Relaxed structures: P4132 Ta3Al2C(110) on F-43m BN(110)

1 cell of Ta3Al2C(110) on 8 of BN(110), with [001] along [001]; the film is strained by +2.5% and +2.5% in the plane and −1.2% along its normal. The learned potential PET-MAD placed the film on the substrate, for up to three pairs of terminations. DFT then relaxed up to 6 Å on each side of the interface, with the rest of the substrate held and the rest of the film rigid, and the same atoms of each slab alone.

The interface (24 Al, 88 B, 12 C, 88 N and 36 Ta atoms), relaxed in r2SCAN+rVV10:
248
Lattice="0 7.2211 0 -10.2122 0 0 0 0 43.2" pbc="T T F"
N -8.936 2.765 7.489
N -6.383 2.765 7.489
N -3.83 2.765 7.489
N -1.277 2.765 7.489
N -8.936 6.375 7.489
N -6.383 6.375 7.489
N -3.83 6.375 7.489
N -1.277 6.375 7.489
B -7.66 3.421 7.708
B -5.107 3.421 7.708
B -2.554 3.421 7.708
B -0.001 3.421 7.708
B -7.66 7.031 7.708
B -5.107 7.031 7.708
B -2.554 7.031 7.708
B -0.001 7.031 7.708
N -7.66 0.923 8.729
N -5.106 0.923 8.729
N -2.553 0.923 8.729
N 0 0.923 8.729
B -8.936 1.801 8.711
B -6.383 1.801 8.711
B -3.83 1.801 8.711
B -1.277 1.801 8.711
N -7.66 4.534 8.729
N -5.106 4.534 8.729
N -2.553 4.534 8.729
N 0 4.534 8.729
B -8.936 5.412 8.711
B -6.383 5.412 8.711
B -3.83 5.412 8.711
B -1.277 5.412 8.711
N -8.936 2.706 10.036
N -6.383 2.706 10.036
N -3.83 2.706 10.036
N -1.277 2.706 10.036
N -8.936 6.317 10.036
N -6.383 6.317 10.036
N -3.83 6.317 10.036
N -1.277 6.317 10.036
B -7.659 3.607 10.052
B -5.106 3.607 10.052
B -2.553 3.607 10.052
B 0 3.607 10.052
B -7.659 7.217 10.052
B -5.106 7.217 10.052
B -2.553 7.217 10.052
B 0 7.217 10.052
N -7.659 0.903 11.305
N -5.106 0.903 11.305
N -2.553 0.903 11.305
N 0 0.903 11.305
B -8.936 1.805 11.305
B -6.383 1.805 11.305
B -3.83 1.805 11.305
B -1.276 1.805 11.305
N -7.659 4.513 11.305
N -5.106 4.513 11.305
N -2.553 4.513 11.305
N 0 4.513 11.305
B -8.936 5.416 11.305
B -6.383 5.416 11.305
B -3.83 5.416 11.305
B -1.276 5.416 11.305
B -7.659 0 12.581
B -5.106 0 12.581
B -2.553 0 12.581
B 0 0 12.581
N -8.936 2.708 12.581
N -6.383 2.708 12.581
N -3.83 2.708 12.581
N -1.276 2.708 12.581
B -7.659 3.611 12.581
B -5.106 3.611 12.581
B -2.553 3.611 12.581
B 0 3.611 12.581
N -8.936 6.319 12.581
N -6.383 6.319 12.581
N -3.83 6.319 12.581
N -1.276 6.319 12.581
N -7.659 0.903 13.858
N -5.106 0.903 13.858
N -2.553 0.903 13.858
N 0 0.903 13.858
B -8.936 1.805 13.858
B -6.383 1.805 13.858
B -3.83 1.805 13.858
B -1.276 1.805 13.858
N -7.659 4.513 13.858
N -5.106 4.513 13.858
N -2.553 4.513 13.858
N 0 4.513 13.858
B -8.936 5.416 13.858
B -6.383 5.416 13.858
B -3.83 5.416 13.858
B -1.276 5.416 13.858
B -7.659 0 15.134
B -5.106 0 15.134
B -2.553 0 15.134
B 0 0 15.134
N -8.936 2.708 15.134
N -6.383 2.708 15.134
N -3.83 2.708 15.134
N -1.276 2.708 15.134
B -7.659 3.611 15.134
B -5.106 3.611 15.134
B -2.553 3.611 15.134
B 0 3.611 15.134
N -8.936 6.319 15.134
N -6.383 6.319 15.134
N -3.83 6.319 15.134
N -1.276 6.319 15.134
N -7.659 0.903 16.411
N -5.106 0.903 16.411
N -2.553 0.903 16.411
N 0 0.903 16.411
B -8.936 1.805 16.411
B -6.383 1.805 16.411
B -3.83 1.805 16.411
B -1.276 1.805 16.411
N -7.659 4.513 16.411
N -5.106 4.513 16.411
N -2.553 4.513 16.411
N 0 4.513 16.411
B -8.936 5.416 16.411
B -6.383 5.416 16.411
B -3.83 5.416 16.411
B -1.276 5.416 16.411
B -10.204 0.003 17.67
B -7.664 0.003 17.71
B -5.105 0.001 17.691
N -8.926 2.71 17.691
N -6.383 2.696 17.686
N -3.834 2.704 17.689
N -1.276 2.705 17.683
B -10.205 3.604 17.672
B -7.647 3.609 17.687
B -5.117 3.6 17.687
B -2.558 3.59 17.67
N -8.936 6.32 17.692
N -6.381 6.327 17.706
N -3.827 6.314 17.677
N -1.278 6.318 17.661
B -2.552 7.211 17.661
N -0.015 4.513 18.933
B -3.837 5.401 18.947
B -1.271 5.387 18.923
N -10.2 0.946 18.959
N -7.669 0.89 19.024
N -5.099 0.889 18.984
N -2.553 0.92 18.971
B -8.915 1.828 19.008
B -6.376 1.774 19.009
B -3.844 1.786 18.993
B -1.278 1.806 18.976
N -7.641 4.525 18.961
N -5.109 4.534 18.972
N -2.558 4.511 18.971
B -8.94 5.393 18.982
B -6.384 5.412 18.968
B -2.535 7.096 20.037
B -2.571 3.475 20.094
B -0.055 3.561 20.136
N -1.282 6.361 20.081
B -10.195 7.184 20.077
N -6.348 2.678 20.2
N -3.824 2.727 20.214
N -1.301 2.729 20.241
N -8.939 2.791 20.232
B -7.595 3.534 20.207
B -5.111 3.537 20.2
N -3.803 6.343 20.185
B -5.077 7.187 20.233
N -8.989 6.278 20.264
N -6.381 6.356 20.331
B -7.7 7.143 20.298
Al -6.421 4.896 21.752
Ta -9.052 4.15 21.928
Al -3.666 5.512 21.858
Ta -0.641 6.352 22.038
Al -1.209 2.113 22.185
Ta -6.149 0.407 22.385
Ta -4.297 2.87 22.4
Al -8.832 1.158 22.472
Al -2.905 0.296 23.314
Al -7.018 2.923 23.453
C -10.064 5.144 23.54
Ta -2.061 4.545 23.801
Ta -7.957 5.782 23.972
Ta -5.042 5.174 24.169
C -3.757 3.308 24.513
C -6.257 7.077 24.525
Ta -9.679 3.322 24.596
Ta -0.347 6.954 24.717
Ta -5.004 1.566 25.021
Ta -7.968 0.982 25.45
Ta -2.056 2.142 25.426
C -10.121 1.55 25.808
Al -3.011 6.574 25.808
Al -7.025 3.772 25.881
Al -1.204 4.767 26.541
Al -8.849 5.536 26.577
Ta -5.892 6.39 26.647
Ta -4.121 3.951 26.655
Ta -0.777 0.326 27.444
Ta -9.265 2.78 27.448
Al -3.745 1.162 27.597
Al -6.293 1.936 27.596
Al -8.118 0.146 28.278
Al -1.926 2.955 28.28
C -5.022 5.16 28.309
Ta -7.159 4.571 28.697
Ta -2.887 5.75 28.7
Ta -10.131 5.163 29.084
C -8.859 3.354 29.522
Ta -4.561 3.353 29.522
Ta -5.483 6.966 29.521
C -1.186 6.968 29.521
Ta -10.126 1.549 29.958
Ta -2.882 0.961 30.349
Ta -7.165 2.135 30.342
C -5.023 1.55 30.736
Al -1.93 3.777 30.752
Al -8.114 6.543 30.75
Al -6.279 4.782 31.457
Al -3.767 5.534 31.459
Ta -9.292 3.933 31.589
Ta -0.752 6.388 31.591
Ta -5.875 0.318 32.357
Ta -4.168 2.78 32.361
Al -8.849 1.152 32.457
Al -1.195 1.943 32.459
Al -3.009 0.142 33.161
Al -7.035 2.951 33.156
C -10.125 5.16 33.297
Ta -2.055 4.562 33.607
Ta -7.984 5.753 33.606
Ta -5.024 5.156 34.042
Ta -9.669 3.333 34.413
Ta -0.378 6.98 34.413
C -3.682 3.366 34.528
C -6.357 6.952 34.525
Ta -5.018 1.546 34.761
Ta -7.992 1.032 35.046
Ta -2.052 2.065 35.048
C -10.124 1.544 35.435
Al -7.111 3.744 35.577
Al -2.933 6.573 35.578

The strained slab of P4132 Ta3Al2C(110) alone (24 Al, 12 C and 36 Ta atoms), relaxed in r2SCAN+rVV10:
72
Lattice="0 7.2211 0 -10.2122 0 0 0 0 28" pbc="T T F"
Al -6.295 4.505 7.041
Al -3.723 5.067 7.041
Ta -9.421 3.568 7.312
Ta -0.598 6.008 7.313
Al -8.844 0.709 8.022
Al -1.181 1.649 8.013
Ta -4.086 2.381 8.024
Ta -5.935 7.193 8.024
Al -6.984 2.559 8.649
Al -3.035 7.015 8.648
C -10.117 4.787 8.825
Ta -2.062 4.168 9.129
Ta -7.959 5.406 9.127
Ta -5.01 4.787 9.582
Ta -9.642 2.992 9.985
C -3.773 2.97 9.991
C -6.248 6.604 9.992
Ta -0.379 6.583 9.985
Ta -5.01 1.176 10.448
Ta -7.982 0.602 10.812
Ta -2.038 1.752 10.812
C -10.116 1.178 11.185
Al -7.026 3.378 11.198
Al -2.995 6.195 11.197
Al -1.184 4.391 11.9
Al -8.838 5.183 11.899
Ta -4.131 3.574 12.054
Ta -5.889 5.998 12.054
Ta -9.254 2.405 12.823
Ta -0.766 7.173 12.819
Al -3.733 0.787 12.972
Al -6.281 1.562 12.971
Al -1.914 2.581 13.655
C -5.01 4.785 13.684
Al -8.106 6.992 13.653
Ta -7.148 4.196 14.072
Ta -2.876 5.375 14.075
Ta -10.119 4.789 14.459
C -8.847 2.979 14.897
Ta -4.549 2.978 14.897
Ta -5.472 6.591 14.896
C -1.174 6.593 14.896
Ta -10.114 1.175 15.333
Ta -2.87 0.586 15.724
Ta -7.154 1.761 15.717
C -5.011 1.176 16.111
Al -1.918 3.403 16.127
Al -8.102 6.168 16.125
Al -6.268 4.407 16.832
Al -3.755 5.159 16.834
Ta -9.28 3.558 16.964
Ta -0.74 6.013 16.966
Ta -4.156 2.406 17.736
Ta -5.864 7.165 17.732
Al -8.837 0.777 17.832
Al -1.183 1.569 17.834
Al -7.024 2.577 18.531
Al -2.997 6.988 18.536
C -10.113 4.785 18.672
Ta -2.044 4.187 18.982
Ta -7.973 5.379 18.981
Ta -5.012 4.782 19.417
Ta -9.657 2.958 19.788
Ta -0.366 6.606 19.788
C -3.67 2.992 19.903
C -6.346 6.578 19.9
Ta -5.006 1.172 20.136
Ta -7.98 0.657 20.421
Ta -2.04 1.69 20.423
C -10.113 1.169 20.81
Al -7.099 3.37 20.953
Al -2.921 6.198 20.953

The interface (24 Al, 88 B, 12 C, 88 N and 36 Ta atoms), relaxed in r2SCAN+rVV10:
248
Lattice="0 7.2211 0 -10.2122 0 0 0 0 43.2" pbc="T T F"
N -8.936 2.765 7.542
N -6.383 2.765 7.542
N -3.83 2.765 7.542
N -1.277 2.765 7.542
N -8.936 6.375 7.542
N -6.383 6.375 7.542
N -3.83 6.375 7.542
N -1.277 6.375 7.542
B -7.66 3.421 7.761
B -5.107 3.421 7.761
B -2.554 3.421 7.761
B -0.001 3.421 7.761
B -7.66 7.031 7.761
B -5.107 7.031 7.761
B -2.554 7.031 7.761
B -0.001 7.031 7.761
N -7.66 0.923 8.783
N -5.106 0.923 8.783
N -2.553 0.923 8.783
N 0 0.923 8.783
B -8.936 1.801 8.765
B -6.383 1.801 8.765
B -3.83 1.801 8.765
B -1.277 1.801 8.765
N -7.66 4.534 8.783
N -5.106 4.534 8.783
N -2.553 4.534 8.783
N 0 4.534 8.783
B -8.936 5.412 8.765
B -6.383 5.412 8.765
B -3.83 5.412 8.765
B -1.277 5.412 8.765
N -8.936 2.706 10.09
N -6.383 2.706 10.09
N -3.83 2.706 10.09
N -1.277 2.706 10.09
B -7.659 3.607 10.106
B -5.106 3.607 10.106
B -2.553 3.607 10.106
B 0 3.607 10.106
N -8.936 6.317 10.09
N -6.383 6.317 10.09
N -3.83 6.317 10.09
N -1.277 6.317 10.09
B -7.659 7.217 10.106
B -5.106 7.217 10.106
B -2.553 7.217 10.106
B 0 7.217 10.106
N -7.659 0.903 11.358
N -5.106 0.903 11.358
N -2.553 0.903 11.358
N 0 0.903 11.358
B -8.936 1.805 11.358
B -6.383 1.805 11.358
B -3.83 1.805 11.358
B -1.276 1.805 11.358
N -7.659 4.513 11.358
N -5.106 4.513 11.358
N -2.553 4.513 11.358
N 0 4.513 11.358
B -8.936 5.416 11.358
B -6.383 5.416 11.358
B -3.83 5.416 11.358
B -1.276 5.416 11.358
B -7.659 0 12.635
B -5.106 0 12.635
B -2.553 0 12.635
B 0 0 12.635
N -8.936 2.708 12.635
N -6.383 2.708 12.635
N -3.83 2.708 12.635
N -1.276 2.708 12.635
B -7.659 3.611 12.635
B -5.106 3.611 12.635
B -2.553 3.611 12.635
B 0 3.611 12.635
N -8.936 6.319 12.635
N -6.383 6.319 12.635
N -3.83 6.319 12.635
N -1.276 6.319 12.635
N -7.659 0.903 13.911
N -5.106 0.903 13.911
N -2.553 0.903 13.911
N 0 0.903 13.911
B -8.936 1.805 13.911
B -6.383 1.805 13.911
B -3.83 1.805 13.911
B -1.276 1.805 13.911
N -7.659 4.513 13.911
N -5.106 4.513 13.911
N -2.553 4.513 13.911
N 0 4.513 13.911
B -8.936 5.416 13.911
B -6.383 5.416 13.911
B -3.83 5.416 13.911
B -1.276 5.416 13.911
B -7.659 0 15.188
B -5.106 0 15.188
B -2.553 0 15.188
B 0 0 15.188
N -8.936 2.708 15.188
N -6.383 2.708 15.188
N -3.83 2.708 15.188
N -1.276 2.708 15.188
B -7.659 3.611 15.188
B -5.106 3.611 15.188
B -2.553 3.611 15.188
B 0 3.611 15.188
N -8.936 6.319 15.188
N -6.383 6.319 15.188
N -3.83 6.319 15.188
N -1.276 6.319 15.188
N -7.659 0.903 16.464
N -5.106 0.903 16.464
N -2.553 0.903 16.464
N 0 0.903 16.464
B -8.936 1.805 16.464
B -6.383 1.805 16.464
B -3.83 1.805 16.464
B -1.276 1.805 16.464
N -7.659 4.513 16.464
N -5.106 4.513 16.464
N -2.553 4.513 16.464
N 0 4.513 16.464
B -8.936 5.416 16.464
B -6.383 5.416 16.464
B -3.83 5.416 16.464
B -1.276 5.416 16.464
B -2.551 0.014 17.747
N -8.938 2.7 17.73
N -6.38 2.704 17.738
N -3.828 2.701 17.741
N -1.273 2.718 17.735
B -7.661 3.595 17.715
B -5.094 3.591 17.731
B -0.006 3.611 17.705
N -8.932 6.319 17.741
N -6.38 6.301 17.73
N -3.836 6.324 17.741
B -7.656 7.216 17.743
B -5.12 7.211 17.724
B -0.001 7.219 17.749
B -2.553 3.613 17.755
N -1.287 6.331 17.752
N -10.206 0.925 19.033
N -7.647 0.905 19.025
N -5.127 0.894 19.038
N -2.548 0.936 19.024
B -8.932 1.769 19.003
B -3.825 1.792 19.043
B -1.271 1.819 19.048
N -7.667 4.512 19.01
N -5.085 4.483 19.029
N -0.012 4.569 19.01
B -8.93 5.429 19.04
B -6.368 5.354 19.015
B -3.827 5.394 19
B -6.398 1.794 19.051
N -2.57 4.521 19.051
B -1.309 5.44 19.079
B -0.041 3.496 19.981
B -7.654 3.48 20.08
B -5.149 7.016 20.096
N -8.971 2.803 20.237
B -5.108 3.445 20.196
N -6.339 6.203 20.236
B -2.547 0.004 20.262
N -3.86 2.633 20.334
N -6.417 2.79 20.312
N -1.234 2.783 20.286
N -8.922 6.332 20.253
N -3.829 6.374 20.3
N -1.295 6.398 20.3
B -7.557 7.132 20.279
B -10.211 7.171 20.265
B -2.557 3.539 20.38
C -7.187 0.56 21.664
Al -3.473 5.096 21.797
Al -9.572 2.157 21.913
Ta -4.016 0.924 22.111
Ta -8.876 6.691 22.315
Ta -1.347 0.081 22.417
Ta -6.192 5.755 22.748
Ta -6.897 1.922 23.033
C -2.642 2.066 22.965
C -0.151 5.432 22.968
Ta -1.453 3.775 23.384
Ta -4.413 3.245 23.828
Ta -8.629 4.305 23.786
C -6.482 3.946 23.94
Al -3.391 6.035 24.152
Al -9.624 1.528 24.315
Al -5.208 0.576 24.784
Al -7.716 6.998 24.903
Ta -0.561 6.155 25.045
Ta -2.27 1.401 25.058
Ta -7.283 2.572 25.766
Ta -5.63 5.049 25.766
Al -0.141 3.408 25.942
Al -2.672 4.195 25.916
Al -4.487 2.387 26.599
Al -8.503 5.176 26.61
C -1.387 0.183 26.67
Ta -9.463 0.771 27.031
Ta -3.522 6.813 27.028
Ta -6.494 0.184 27.415
C -7.761 1.989 27.852
Ta -1.846 1.987 27.853
C -5.222 5.596 27.854
Ta -0.924 5.595 27.854
Ta -6.489 3.791 28.289
Ta -9.457 3.203 28.68
Ta -3.529 4.377 28.673
Al -4.487 1.583 29.093
C -1.386 3.794 29.066
Al -8.496 6.001 29.096
Al -0.11 0.568 29.779
Al -2.664 7.016 29.776
Ta -7.349 1.408 29.928
Ta -5.631 6.178 29.928
Ta -2.251 2.564 30.69
Ta -0.515 5.021 30.692
Al -5.211 3.397 30.834
Al -7.77 4.183 30.835
Al -9.583 2.376 31.541
Al -3.396 5.204 31.536
C -6.488 0.181 31.583
Ta -4.372 0.767 31.922
Ta -8.608 6.816 31.92
Ta -1.387 0.179 32.307
C -2.629 1.967 32.738
C -0.135 5.617 32.741
Ta -6.961 2.007 32.775
Ta -6.022 5.572 32.773
Ta -1.383 3.789 33.164
Ta -4.316 3.195 33.586
Ta -8.668 4.387 33.588
C -6.491 3.788 33.974
Al -9.622 1.56 34.067
Al -3.36 6.019 34.059
Ta -2.325 1.385 34.699
Ta -0.443 6.187 34.705
Al -5.225 0.657 34.793
Al -7.752 6.921 34.792
Ta -5.686 5.01 35.447
Ta -7.288 2.565 35.451
Al -0.055 3.521 35.704
Al -2.7 4.065 35.696

The strained slab of P4132 Ta3Al2C(110) alone (24 Al, 12 C and 36 Ta atoms), relaxed in r2SCAN+rVV10:
72
Lattice="0 7.2211 0 -10.2122 0 0 0 0 28" pbc="T T F"
Al -9.534 2.337 7.071
Al -3.434 5.365 7.071
C -6.484 0.241 7.242
Ta -4.34 0.749 7.599
Ta -8.628 6.953 7.6
Ta -1.377 0.241 7.838
C -2.697 2.055 8.073
C -0.059 5.647 8.073
Ta -6.948 2.039 8.19
Ta -6.02 5.664 8.191
Ta -1.378 3.85 8.542
Ta -4.334 3.253 8.985
Ta -8.634 4.449 8.986
C -6.484 3.852 9.328
Al -9.583 1.622 9.488
Al -3.385 6.08 9.488
Al -5.218 0.632 10.162
Al -7.751 7.07 10.163
Ta -2.25 1.461 10.263
Ta -0.506 6.241 10.263
Ta -7.326 2.631 11.032
Ta -5.642 5.071 11.033
Al -0.113 3.472 11.155
Al -2.642 4.23 11.153
C -1.378 0.24 11.879
Al -4.47 2.469 11.868
Al -8.497 5.234 11.871
Ta -9.455 0.83 12.282
Ta -3.515 6.872 12.279
Ta -6.486 0.243 12.666
C -7.754 2.048 13.103
Ta -1.839 2.046 13.103
C -5.214 5.655 13.104
Ta -0.916 5.654 13.104
Ta -6.481 3.85 13.54
Ta -9.45 3.262 13.931
Ta -3.521 4.437 13.924
Al -4.479 1.642 14.344
C -1.379 3.853 14.316
Al -8.488 6.06 14.347
Al -0.102 0.627 15.03
Al -2.656 7.076 15.027
Ta -7.342 1.467 15.179
Ta -5.623 6.237 15.178
Ta -2.243 2.623 15.94
Ta -0.507 5.081 15.943
Al -5.203 3.456 16.084
Al -7.762 4.242 16.085
C -6.48 0.24 16.833
Al -9.575 2.436 16.791
Al -3.389 5.263 16.787
Ta -4.365 0.826 17.172
Ta -8.6 6.875 17.17
Ta -1.379 0.238 17.558
C -2.621 2.026 17.989
Ta -6.953 2.067 18.025
Ta -6.014 5.632 18.023
C -0.128 5.676 17.992
Ta -1.375 3.849 18.414
Ta -4.309 3.254 18.837
Ta -8.66 4.446 18.839
C -6.483 3.847 19.225
Al -9.614 1.62 19.317
Al -3.352 6.078 19.31
Ta -2.317 1.444 19.95
Al -5.217 0.716 20.044
Ta -0.435 6.246 19.956
Al -7.744 6.98 20.043
Ta -7.28 2.624 20.702
Ta -5.678 5.069 20.698
Al -2.692 4.124 20.947
Al -0.048 3.58 20.954

The interface (24 Al, 88 B, 12 C, 88 N and 36 Ta atoms), relaxed in r2SCAN+rVV10:
248
Lattice="0 7.2211 0 -10.2122 0 0 0 0 43.2" pbc="T T F"
N -8.936 2.765 7.449
N -6.383 2.765 7.449
N -3.83 2.765 7.449
N -1.277 2.765 7.449
N -8.936 6.375 7.449
N -6.383 6.375 7.449
N -3.83 6.375 7.449
N -1.277 6.375 7.449
B -7.66 3.421 7.669
B -5.107 3.421 7.669
B -2.554 3.421 7.669
B -0.001 3.421 7.669
B -7.66 7.031 7.669
B -5.107 7.031 7.669
B -2.554 7.031 7.669
B -0.001 7.031 7.669
N -7.66 0.923 8.69
N -5.106 0.923 8.69
N -2.553 0.923 8.69
N 0 0.923 8.69
B -8.936 1.801 8.672
B -6.383 1.801 8.672
B -3.83 1.801 8.672
B -1.277 1.801 8.672
N -7.66 4.534 8.69
N -5.106 4.534 8.69
N -2.553 4.534 8.69
N 0 4.534 8.69
B -8.936 5.412 8.672
B -6.383 5.412 8.672
B -3.83 5.412 8.672
B -1.277 5.412 8.672
N -8.936 2.706 9.997
N -6.383 2.706 9.997
N -3.83 2.706 9.997
N -1.277 2.706 9.997
B -7.659 3.607 10.013
B -5.106 3.607 10.013
B -2.553 3.607 10.013
B 0 3.607 10.013
N -8.936 6.317 9.997
N -6.383 6.317 9.997
N -3.83 6.317 9.997
N -1.277 6.317 9.997
B -7.659 7.217 10.013
B -5.106 7.217 10.013
B -2.553 7.217 10.013
B 0 7.217 10.013
N -7.659 0.903 11.266
N -5.106 0.903 11.266
N -2.553 0.903 11.266
N 0 0.903 11.266
B -8.936 1.805 11.266
B -6.383 1.805 11.266
B -3.83 1.805 11.266
B -1.276 1.805 11.266
N -7.659 4.513 11.266
N -5.106 4.513 11.266
N -2.553 4.513 11.266
N 0 4.513 11.266
B -8.936 5.416 11.266
B -6.383 5.416 11.266
B -3.83 5.416 11.266
B -1.276 5.416 11.266
B -7.659 0 12.542
B -5.106 0 12.542
B -2.553 0 12.542
B 0 0 12.542
N -8.936 2.708 12.542
N -6.383 2.708 12.542
N -3.83 2.708 12.542
N -1.276 2.708 12.542
B -7.659 3.611 12.542
B -5.106 3.611 12.542
B -2.553 3.611 12.542
B 0 3.611 12.542
N -8.936 6.319 12.542
N -6.383 6.319 12.542
N -3.83 6.319 12.542
N -1.276 6.319 12.542
N -7.659 0.903 13.819
N -5.106 0.903 13.819
N -2.553 0.903 13.819
N 0 0.903 13.819
B -8.936 1.805 13.819
B -6.383 1.805 13.819
B -3.83 1.805 13.819
B -1.276 1.805 13.819
N -7.659 4.513 13.819
N -5.106 4.513 13.819
N -2.553 4.513 13.819
N 0 4.513 13.819
B -8.936 5.416 13.819
B -6.383 5.416 13.819
B -3.83 5.416 13.819
B -1.276 5.416 13.819
B -7.659 0 15.095
B -5.106 0 15.095
B -2.553 0 15.095
B 0 0 15.095
N -8.936 2.708 15.095
N -6.383 2.708 15.095
N -3.83 2.708 15.095
N -1.276 2.708 15.095
B -7.659 3.611 15.095
B -5.106 3.611 15.095
B -2.553 3.611 15.095
B 0 3.611 15.095
N -8.936 6.319 15.095
N -6.383 6.319 15.095
N -3.83 6.319 15.095
N -1.276 6.319 15.095
N -7.659 0.903 16.372
N -5.106 0.903 16.372
N -2.553 0.903 16.372
N 0 0.903 16.372
B -8.936 1.805 16.372
B -6.383 1.805 16.372
B -3.83 1.805 16.372
B -1.276 1.805 16.372
N -7.659 4.513 16.372
N -5.106 4.513 16.372
N -2.553 4.513 16.372
N 0 4.513 16.372
B -8.936 5.416 16.372
B -6.383 5.416 16.372
B -3.83 5.416 16.372
B -1.276 5.416 16.372
N -6.383 2.703 17.65
N -3.829 2.7 17.621
B -7.661 3.599 17.631
B -5.103 3.607 17.641
B -2.555 3.607 17.635
N -6.385 6.318 17.634
N -3.831 6.325 17.637
N -1.272 6.322 17.645
B -7.659 7.213 17.631
B -5.107 7.212 17.627
B -0.004 7.215 17.642
N -8.937 2.699 17.658
N -1.276 2.702 17.656
B -0.003 3.607 17.651
N -8.936 6.321 17.656
B -2.547 7.218 17.66
N -5.101 0.899 18.931
B -6.364 1.787 18.947
B -3.815 1.771 18.897
N -7.653 4.541 18.934
N -5.101 4.534 18.918
N -2.565 4.548 18.901
N -0.005 4.524 18.92
B -6.37 5.417 18.949
B -3.832 5.43 18.919
B -1.286 5.417 18.939
N -7.658 0.917 18.96
N -2.548 0.882 18.952
N -0.009 0.905 18.992
B -8.934 1.79 18.978
B -1.299 1.788 18.971
B -8.948 5.401 18.963
B -7.628 3.491 19.986
B -7.653 7.04 19.995
B -0.011 7.021 20.05
B -5.122 7.077 20.038
N -3.83 2.701 20.054
B -5.057 3.565 20.119
B -2.596 3.573 20.071
N -8.898 2.78 20.183
N -6.362 2.758 20.165
N -1.323 2.756 20.19
B -10.208 3.579 20.152
N -3.865 6.306 20.205
N -1.275 6.276 20.242
N -8.931 6.375 20.241
N -6.39 6.373 20.171
B -2.56 7.143 20.296
Ta -3.041 2.041 21.901
Ta -1.277 4.352 21.938
Al -4.071 5.115 21.898
Al -8.831 3.552 22.046
Al -5.986 2.734 22.064
Al -0.331 1.65 22.742
C -7.327 6.816 23.042
Ta -9.433 6.233 23.094
Ta -5.248 0.217 23.217
Ta -2.225 6.847 23.399
Ta -6.936 4.862 23.739
Ta -7.879 1.446 23.838
C -3.519 1.442 23.881
C -0.987 5.031 23.903
Ta -2.274 3.181 24.379
Ta -9.529 3.801 24.731
Ta -5.285 2.544 24.779
Al -4.308 5.296 24.877
C -7.402 3.179 25.092
Al -0.268 0.967 25.191
Al -8.639 6.394 25.813
Al -6.074 7.14 25.821
Ta -3.187 0.747 25.928
Ta -1.409 5.587 25.946
Ta -8.227 1.955 26.723
Ta -6.558 4.42 26.699
Al -1.029 2.8 26.893
Al -3.597 3.604 26.86
Al -5.388 1.775 27.553
Al -9.409 4.584 27.556
C -2.293 6.788 27.585
Ta -0.158 0.157 27.975
Ta -4.43 6.199 27.972
Ta -7.402 6.792 28.359
C -8.669 1.375 28.796
Ta -2.754 1.374 28.797
C -6.13 4.983 28.798
Ta -1.831 4.982 28.797
Ta -7.397 3.178 29.233
Ta -0.153 2.59 29.624
Ta -4.436 3.764 29.617
Al -5.395 0.969 30.037
C -2.294 3.181 30.01
Al -9.403 5.387 30.04
Al -3.572 6.403 30.72
Al -1.018 7.175 30.723
Ta -8.251 0.804 30.882
Ta -6.546 5.552 30.879
Ta -3.163 1.965 31.644
Ta -1.419 4.392 31.647
Al -6.104 2.795 31.75
Al -8.69 3.557 31.753
Al -0.274 1.73 32.527
Al -4.312 4.625 32.524
C -7.396 6.788 32.486
Ta -5.287 0.185 32.822
Ta -9.508 6.169 32.824
Ta -2.294 6.786 33.203
C -3.536 1.328 33.683
C -1.048 5.026 33.686
Ta -7.879 1.225 33.86
Ta -6.919 5.127 33.86
Ta -2.292 3.172 34.149
Ta -5.285 2.564 34.398
Ta -9.511 3.793 34.401
C -7.398 3.175 34.524
Al -0.37 1.082 35.129
Al -4.203 5.26 35.132
Al -6.003 0.047 35.609
Ta -3.244 0.667 35.593
Ta -1.328 5.673 35.599
Al -8.784 6.303 35.614

The strained slab of P4132 Ta3Al2C(110) alone (24 Al, 12 C and 36 Ta atoms), relaxed in r2SCAN+rVV10:
72
Lattice="0 7.2211 0 -10.2122 0 0 0 0 26.88" pbc="T T F"
Ta -3.248 2.255 6.648
Al -6.034 2.897 6.612
Al -8.803 3.801 6.613
Ta -1.377 4.444 6.648
Al -0.416 1.827 7.115
Al -4.21 4.871 7.115
C -7.419 6.96 7.665
Ta -5.297 0.352 7.82
Ta -9.541 6.346 7.821
Ta -2.313 6.96 8.048
Ta -7.915 1.641 8.413
Ta -6.923 5.057 8.414
C -3.551 1.577 8.551
C -1.075 5.12 8.552
Ta -2.313 3.348 9.058
Ta -5.315 2.718 9.383
Ta -9.523 3.98 9.384
Al -0.289 1.167 9.713
C -7.419 3.349 9.724
Al -4.337 5.531 9.712
Al -6.146 0.117 10.456
Al -8.693 6.581 10.457
Ta -3.211 0.933 10.588
Ta -1.415 5.764 10.589
Ta -8.258 2.116 11.341
Ta -6.58 4.582 11.342
Al -1.028 2.95 11.528
Al -3.597 3.748 11.527
Al -5.409 1.945 12.193
Al -9.429 4.754 12.196
C -2.313 6.959 12.225
Ta -0.178 0.328 12.615
Ta -4.45 6.37 12.612
Ta -7.422 6.962 12.999
C -8.689 1.546 13.436
Ta -2.774 1.544 13.437
C -6.15 5.153 13.438
Ta -1.851 5.152 13.438
Ta -7.417 3.348 13.873
Ta -0.173 2.76 14.264
Ta -4.456 3.935 14.257
C -2.314 3.351 14.65
Al -5.415 1.14 14.677
Al -9.424 5.558 14.68
Al -1.038 0.125 15.363
Al -3.592 6.573 15.36
Ta -8.271 0.975 15.523
Ta -6.566 5.722 15.519
Ta -3.183 2.136 16.284
Ta -1.439 4.563 16.287
Al -6.124 2.966 16.39
Al -8.71 3.728 16.393
C -7.416 6.959 17.126
Al -0.294 1.9 17.167
Al -4.332 4.796 17.164
Ta -5.307 0.355 17.462
Ta -9.528 6.34 17.464
Ta -2.314 6.957 17.843
C -3.556 1.498 18.323
C -1.069 5.197 18.326
Ta -7.899 1.396 18.5
Ta -6.939 5.298 18.499
Ta -2.312 3.343 18.789
Ta -5.305 2.734 19.038
Ta -9.532 3.964 19.041
C -7.419 3.345 19.164
Al -0.391 1.252 19.769
Al -4.223 5.431 19.772
Al -6.023 0.218 20.249
Ta -3.265 0.837 20.233
Ta -1.348 5.843 20.239
Al -8.804 6.474 20.254
